Relaxed structures: amorphous Al57Ti29Hf14 oxide

A learned potential made each cell by melting and quenching, and DFT then relaxed it at 0 K.

A cell of the glass, with its volume free (Al22Hf5O65Ti11), relaxed in r2SCAN+rVV10:
103
Lattice="10.3895 0 0 0 10.3895 0 0 0 10.3895" pbc="T T T"
Al 7.509 3.983 0.042
Al 2.945 7.904 0.08
Al 9.879 0.048 0.183
O 4.588 7.337 0.262
O 3.077 2.035 0.538
O 9.899 6.236 0.666
O 5.974 9.704 0.682
O 8.262 0.266 0.824
O 6.699 5.689 0.979
Ti 4.179 0.58 1.063
O 0.807 0.82 1.08
Ti 0.259 4.441 1.311
O 5.676 1.771 1.4
O 8.75 3.692 1.391
Al 7.628 9.097 1.496
O 2.11 7.668 1.608
Ti 0.165 7.614 1.726
O 1.979 4.924 1.962
O 9.374 8.836 2.164
O 3.098 10.271 2.371
Al 2.76 6.344 2.568
O 0.42 3.255 2.68
Ti 6.421 6.181 2.701
Al 1.244 0.576 2.773
O 6.897 8.06 2.778
Ti 8.973 2.466 2.876
O 4.12 3.543 2.94
O 4.513 6.492 2.855
Ti 5.631 2.659 3.084
O 0.287 6.533 3.154
O 7.428 1.617 3.262
O 6.571 4.361 3.29
O 9.961 0.976 3.419
Hf 2.268 3.643 3.711
O 2.199 1.682 3.765
O 8.061 6.138 3.832
O 4.815 1.092 3.987
O 1.32 9.722 4.131
Ti 3.35 0.042 4.298
O 2.583 6.038 4.33
O 8.857 3.412 4.51
O 7.819 9.757 4.517
Al 4.229 6.83 4.649
Ti 7.596 7.935 4.655
O 5.997 6.719 4.858
O 3.706 8.588 4.91
Al 7.213 1.069 4.997
Ti 7.498 4.681 5.008
Hf 9.881 9.95 5.017
O 6.298 2.796 5.116
Hf 0.326 6.254 5.132
O 9.445 7.961 5.124
O 0.831 4.202 5.23
O 3.292 3.426 5.567
O 8.839 1.193 5.861
Al 9.799 2.742 5.913
Ti 4.699 2.159 5.985
O 3.224 0.714 6.074
O 9.056 5.462 6.063
O 6.029 0.493 6.191
O 1.388 7.362 6.431
Al 2.996 8.082 6.478
O 0.957 2.133 6.57
O 6.625 5.016 6.642
O 4.134 6.729 6.568
O 7.034 8.195 6.596
Al 1.855 3.716 6.697
O 0.341 9.872 6.928
Ti 5.971 6.627 7.005
Al 1.734 0.641 7.129
O 9.018 3.214 7.448
Al 6.606 9.781 7.383
O 5.045 2.636 7.578
O 2.661 9.237 7.741
O 0.769 4.938 7.755
Al 9.355 4.996 7.784
O 2.829 3.816 8.144
Hf 0.602 8.211 8.226
O 9.45 6.987 8.275
O 5.283 9.148 8.394
O 7.649 0.247 8.51
Al 8.672 1.767 8.459
O 2.463 1.18 8.668
Al 3.828 10.244 8.746
O 6.035 6.63 8.838
Al 2.018 5.086 9.122
O 10.194 1.249 9.261
O 8.393 5.02 9.305
O 1.977 6.97 9.255
Hf 4.194 3.009 9.377
O 5 1.039 9.531
O 7.649 2.359 9.769
Al 8.627 6.687 9.829
O 5.801 4.029 9.923
Al 5.893 8.28 9.877
Al 1.418 1.837 10.065
O 3.544 4.986 10.112
O 0.147 8.866 10.088
O 0.98 3.696 10.192
Al 5.181 5.686 10.203
Al 6.762 0.878 10.276
O 3.299 9.609 10.301
O 7.641 8.023 10.381

A cell of the glass, with its volume free (Al20Hf5O62Ti11), relaxed in r2SCAN+rVV10:
98
Lattice="10.0791 0 0 0 10.0791 0 0 0 10.0791" pbc="T T T"
O 3.675 0.119 0.045
Ti 2.76 4.219 0.127
O 1.028 1.105 0.174
O 3.775 2.632 0.184
Ti 7.943 7.855 0.273
O 6.089 8.794 0.516
Al 3.154 8.568 0.604
O 9.335 9.162 0.563
Al 0.103 2.501 0.742
O 9.716 6.723 0.667
O 7.221 1.545 0.898
Hf 5.187 1.231 0.981
O 1.021 3.999 1.013
Hf 6.006 4.845 0.955
O 3.948 7.471 1.797
Ti 0.536 8.345 1.803
O 7.981 4.293 1.86
O 3.476 4.762 1.981
O 7.668 7.646 1.959
O 5.676 3.071 2.135
O 9.38 2.064 2.22
Hf 9.838 5.228 2.184
O 2.167 9.241 2.184
O 1.298 6.711 2.425
Al 7.588 2.571 2.519
Hf 5.81 8.084 2.491
O 5.191 0.01 2.587
O 3.423 1.847 2.708
O 5.954 5.896 2.682
Al 2.999 6.346 2.787
Al 4.085 3.397 2.953
O 9.564 8.971 3.264
Al 9.396 0.738 3.435
O 7.51 0.941 3.432
O 0.808 4.481 3.695
O 8.713 6.136 3.749
Hf 2.933 0.235 3.752
O 1.036 0.803 3.943
Al 7.167 5.232 3.864
O 7.035 8.485 4.138
O 7.461 3.495 4.219
Ti 6.332 0.075 4.542
O 3.405 6.525 4.452
Al 8.812 7.805 4.52
O 4.209 3.892 4.631
O 4.551 9.033 4.586
O 9.231 1.654 4.979
Ti 0.494 5.383 5.227
O 6.173 5.837 5.216
O 0.409 7.234 5.239
O 5.25 1.465 5.304
Al 4.432 5.496 5.354
O 2.529 1.805 5.619
O 2.226 9.349 5.568
Al 4.001 2.616 5.824
Ti 0.801 1.113 5.89
Ti 8.413 2.99 5.866
O 9.057 4.674 6.008
O 8.137 7.607 6.194
Ti 3.845 8.628 6.244
O 9.831 9.588 6.156
O 6.979 10.042 6.353
O 1.611 4.825 6.485
Al 1.038 8.304 6.517
Al 6.773 6.652 6.687
O 0.053 2.539 6.948
Al 5.811 1.218 7.102
O 4.253 5.236 7.086
O 5.285 7.595 7.102
O 2.564 7.494 7.158
Al 8.377 9.128 7.192
O 7.322 2.368 7.261
O 4.717 2.706 7.436
O 4.426 9.959 7.372
O 6.927 5.174 7.645
Al 0.704 3.986 7.73
O 1.582 0.338 7.981
Al 5.421 4.224 8.117
O 0.033 8.098 8.119
Al 3.548 6.422 8.262
O 8.839 0.374 8.521
O 9.767 5.262 8.536
O 7.293 8.292 8.484
Ti 5.507 8.877 8.723
O 1.946 3.186 8.763
O 6.025 0.782 8.928
Al 8.091 4.709 8.967
Ti 2.502 1.365 9.154
Ti 7.728 1.73 9.16
Al 0.605 6.739 9.212
Al 0.322 9.663 9.208
O 2.159 5.814 9.281
O 4.098 7.793 9.301
O 6.585 3.566 9.447
O 9.046 3.05 9.542
O 4.523 5.075 9.538
O 7.336 5.995 10.033
O 1.511 8.322 10.051

A cell of the glass, with its volume free (Al22Hf5O65Ti11), relaxed in r2SCAN+rVV10:
103
Lattice="10.5553 0 0 0 10.5553 0 0 0 10.5553" pbc="T T T"
O 4.406 9.058 0.177
Al 6.485 5.182 0.312
O 7.573 6.524 0.419
O 4.533 1.433 0.712
O 9.816 1.898 0.735
O 0.588 4.351 0.673
O 1.921 1.868 0.854
Al 8.014 2.41 0.901
O 2.636 6.517 1.138
O 3.519 3.882 1.378
O 10.223 6.433 1.619
O 6.866 9.13 1.636
O 9.567 9.769 1.566
Hf 8.39 7.91 1.67
Al 0.543 1.596 1.921
Al 3.403 2.071 1.944
Hf 5.422 10.389 1.876
O 7.019 1.437 2.017
O 6.054 4.623 1.966
O 8.655 3.818 2.151
O 3.482 0.315 2.544
Ti 10.325 4.648 2.596
O 0.943 0.241 2.921
Al 4.517 4.414 2.855
Al 2.323 6.676 2.874
O 0.495 2.791 3.236
O 7.5 6.688 3.185
O 4.575 8.763 3.21
O 1.869 8.302 3.263
Al 10.088 9.782 3.344
O 3.885 2.799 3.497
O 3.818 5.958 3.475
O 9.255 8.304 3.52
Hf 7.379 4.722 3.599
Al 7.454 1.138 3.688
O 1.227 5.506 3.689
Ti 2.678 9.821 3.788
O 9.119 0.664 3.931
O 6.032 0.1 3.973
O 9.384 4.882 4.247
O 5.532 4.576 4.432
O 7.447 2.662 4.636
Al 8.285 7.426 4.678
O 2.47 0.88 4.795
Ti 5.37 8.992 4.755
Hf 0.453 1.363 4.865
O 0.397 9.805 5.051
Ti 3.283 2.494 5.317
Ti 4.383 5.721 5.348
O 7.285 8.787 5.363
O 3.034 4.355 5.55
Al 1.594 5.365 5.45
O 7.608 5.988 5.612
O 3.713 9.332 5.579
O 9.81 7.144 5.808
O 2.641 6.733 5.872
O 5.29 7.285 5.896
Al 9.337 5.382 5.997
O 1.558 2.483 6.209
Al 10.551 8.664 6.319
O 9.791 2.008 6.426
Ti 7.992 2.391 6.352
O 4.572 2.307 6.48
O 0.376 4.774 6.577
Al 3.055 8.151 6.799
O 7.382 0.723 6.923
O 8.415 4.115 6.906
O 5.226 5.058 7.024
Al 6.563 6.246 7.083
Ti 7.639 9.324 7.122
O 9.367 9.461 7.329
Al 0.407 3.13 7.447
O 1.424 8.68 7.354
Al 5.126 3.439 7.685
O 7.521 7.578 7.776
O 6.762 2.771 8.051
O 3.896 8.121 8.378
O 6.345 9.678 8.508
Al 6.646 0.967 8.604
Al 8.028 3.935 8.735
O 7.183 5.491 8.726
O 4.897 0.967 8.792
O 1.505 2.655 8.903
O 9.713 3.345 8.866
Al 1.328 9.44 8.965
Al 4.597 9.713 8.985
O 2.8 10.39 9.008
O 4.121 3.503 9.144
O 9.889 6.328 9.347
Al 8.194 6.974 9.339
O 2.217 5.727 9.411
O 0.101 10.536 9.492
Hf 3.209 1.673 9.665
O 7.778 1.016 10.005
O 1.576 8.127 10.126
O 8.66 8.581 10.081
Al 0.285 2.952 10.172
Ti 3.453 4.815 10.337
O 4.857 5.947 10.341
Ti 3.379 7.595 10.298
O 7.388 3.687 10.414
Ti 9.161 10.289 10.41
Ti 0.622 6.239 10.536

A cell of the glass, with its volume free (Al20Hf6O62Ti10), relaxed in r2SCAN+rVV10:
98
Lattice="10.0976 0 0 0 10.0976 0 0 0 10.0976" pbc="T T T"
Al 5.401 6.134 0.198
O 5.043 0.281 0.57
O 4.662 7.664 0.616
O 7.086 8.948 0.887
O 2.135 9.89 0.901
Al 3.459 0.928 1.123
O 0.58 1.947 1.119
Al 9.633 5.221 1.168
O 8.825 6.765 1.215
O 2.285 3.988 1.261
Al 6.727 3.908 1.374
Hf 2.705 7.906 1.382
Al 6.909 0.866 1.486
O 8.525 3.869 1.484
Hf 0.145 9.968 1.621
O 5.982 5.439 1.722
Al 5.472 8.801 1.802
O 0.856 8.01 2.041
O 8.582 1.103 2.068
O 6.148 2.475 2.174
Al 9.444 2.577 2.418
O 3.357 6.299 2.57
O 3.827 9.078 2.63
O 3.407 1.694 2.743
O 0.451 5.488 2.691
O 6.168 0.04 2.919
Al 9.653 7.222 2.976
Hf 2.415 4.5 3.134
O 8.838 8.849 3.129
Al 5.145 6.014 3.217
O 5.979 7.666 3.202
Al 4.839 2.542 3.39
O 0.805 0.256 3.517
O 0.725 3.074 3.492
O 4.428 4.27 3.507
O 8.548 6.105 3.874
O 8.439 3.148 4.103
Al 7.03 9.048 4.051
Al 1.95 1.429 4.23
Al 4.113 9.061 4.374
O 8.049 0.439 4.738
Hf 9.759 4.65 4.653
O 0.485 7.793 4.669
O 2.786 2.932 4.765
O 6.047 5.586 4.767
O 3.374 7.542 4.902
Ti 9.783 9.548 4.883
O 5.711 2.603 5.004
O 1.68 5.297 4.956
O 3.106 0.24 5.114
Ti 7.505 2.044 5.186
Al 7.505 6.492 5.246
O 8.088 8.223 5.356
O 5.564 9.075 5.402
O 0.763 1.05 5.749
Al 5.416 4.272 5.728
Ti 1.876 7.122 5.687
O 8.608 5.435 6.302
O 0.416 3.648 6.386
Ti 2.321 3.63 6.354
O 3.945 4.497 6.681
O 8.268 2.037 6.828
O 6.66 7.054 6.84
O 1.711 8.601 6.869
Ti 2.722 0.268 7.007
O 9.319 9.689 7.025
Al 5.265 8.341 7.057
Al 7.964 8.51 7.126
O 3.033 2.08 7.187
Al 9.99 1.318 7.314
O 6.364 4.241 7.271
O 1.25 6.071 7.34
O 3.953 7.147 7.508
Al 7.342 5.698 7.794
O 4.211 9.737 7.844
Ti 0.047 4.592 8.036
O 5.637 1.904 8.06
O 6.622 9.186 8.077
O 8.999 7.51 8.228
O 1.205 0.38 8.315
O 2.178 4.039 8.38
Ti 0.566 8.687 8.43
Ti 2.801 6.231 8.46
O 9.901 2.633 8.617
Hf 7.508 2.783 8.615
Hf 4.338 3.37 8.578
O 8.433 4.654 8.735
Al 5.724 0.365 8.959
O 6.818 6.546 9.347
O 4.098 5.281 9.471
O 1.926 7.553 9.478
O 7.27 1.221 9.825
O 6.111 3.744 9.831
O 3.276 2.184 9.913
O 0.514 4.857 9.884
Ti 8.097 7.841 10.038
O 9.585 9.139 9.956
Ti 1.526 3.062 10.074

A cell of the glass, with its volume free (Al22Hf5O65Ti11), relaxed in r2SCAN+rVV10:
103
Lattice="10.4477 0 0 0 10.4477 0 0 0 10.4477" pbc="T T T"
O 8.323 7.216 0.305
O 7.431 4.384 0.442
Al 4.099 3.338 0.652
Ti 7.187 2.667 0.762
O 2.214 5.374 0.781
Al 4.056 6.082 0.949
Ti 9.291 8.838 0.857
O 0.145 0.144 0.992
O 6.838 0.561 1.061
Al 8.428 5.645 1.109
O 10.169 5.451 1.165
Al 1.601 9.514 1.236
Ti 10.03 1.917 1.279
O 0.507 8.091 1.437
O 4.864 9.493 1.852
O 4.416 4.558 1.964
O 3.788 2.2 2.135
O 5.512 6.717 2.051
O 3.134 7.255 2.118
O 8.368 2.433 2.249
O 8.405 9.116 2.348
Hf 1.279 6.381 2.405
Al 4.037 0.511 2.565
O 0.587 2.556 2.564
Ti 6.646 9.998 2.573
O 7.859 5.568 2.738
O 2.519 10.033 2.7
Al 4.601 8.007 2.929
Al 6.074 5.38 3.097
O 6.12 3.561 3.461
O 5.447 0.671 3.637
Ti 4.024 3.548 3.597
O 2.229 4.687 3.606
O 10.289 5.602 3.711
O 6.176 8.587 3.805
O 0.305 9.627 3.846
O 7.84 0.517 3.867
Al 7.585 2.553 3.963
O 1.532 7.39 4.174
Hf 0.484 3.635 4.261
Al 2.012 9.179 4.294
Ti 9.133 9.531 4.388
O 8.882 3.67 4.538
O 4.419 5.351 4.543
Ti 8.67 5.659 4.479
O 6.741 6.102 4.74
O 8.757 7.691 4.704
O 3.694 8.286 4.683
O 3.667 2.439 4.946
Al 6.404 0.339 5.202
Al 7.008 7.878 5.218
O 0.774 2.1 5.438
Hf 2.587 6.097 5.35
O 6.897 1.986 5.556
O 2.299 10.348 5.69
O 1.155 4.805 5.92
O 7.476 9.496 5.921
Al 5.425 5.78 5.989
O 9.775 10.379 6.034
O 4.919 10.42 6.13
Al 3.687 1.279 6.31
Al 4.354 8.768 6.303
O 5.678 7.581 6.376
O 8.868 5.535 6.453
Ti 0.874 0.831 6.62
O 6.298 4.48 6.728
O 1.503 7.232 6.843
Al 6.457 2.749 7.034
O 3.959 5.829 7.082
Hf 0.214 5.734 7.434
O 4.866 2.199 7.495
O 2.5 1.492 7.682
Hf 8.759 9.699 7.669
Al 7.74 4.941 7.778
O 8.504 7.79 7.92
O 3.478 8.71 7.851
O 7.826 3.159 8.031
O 7.233 0.559 8.129
O 0.038 1.924 8.085
O 0.447 9.555 8.118
O 1.44 4.36 8.479
Ti 1.664 8.312 8.46
Al 4.72 5.84 8.737
O 6.573 6.018 8.697
Al 1.575 2.594 8.853
O 9.369 4.837 8.876
Al 9.31 2.96 8.957
Al 4.267 1.745 9.065
O 0.772 6.799 9.233
Al 7.394 7.469 9.25
O 4.697 0.12 9.496
O 6.123 8.669 9.499
Al 4.191 8.856 9.552
Ti 6.62 0.007 9.712
O 8.52 9.636 9.833
O 4.146 7.116 9.877
O 2.946 2.454 9.993
O 4.381 4.723 10
O 8.559 1.977 10.243
Ti 0.823 5.074 10.166
O 2.443 9.154 10.165
O 5.514 2.405 10.317
O 0.333 3.057 10.309
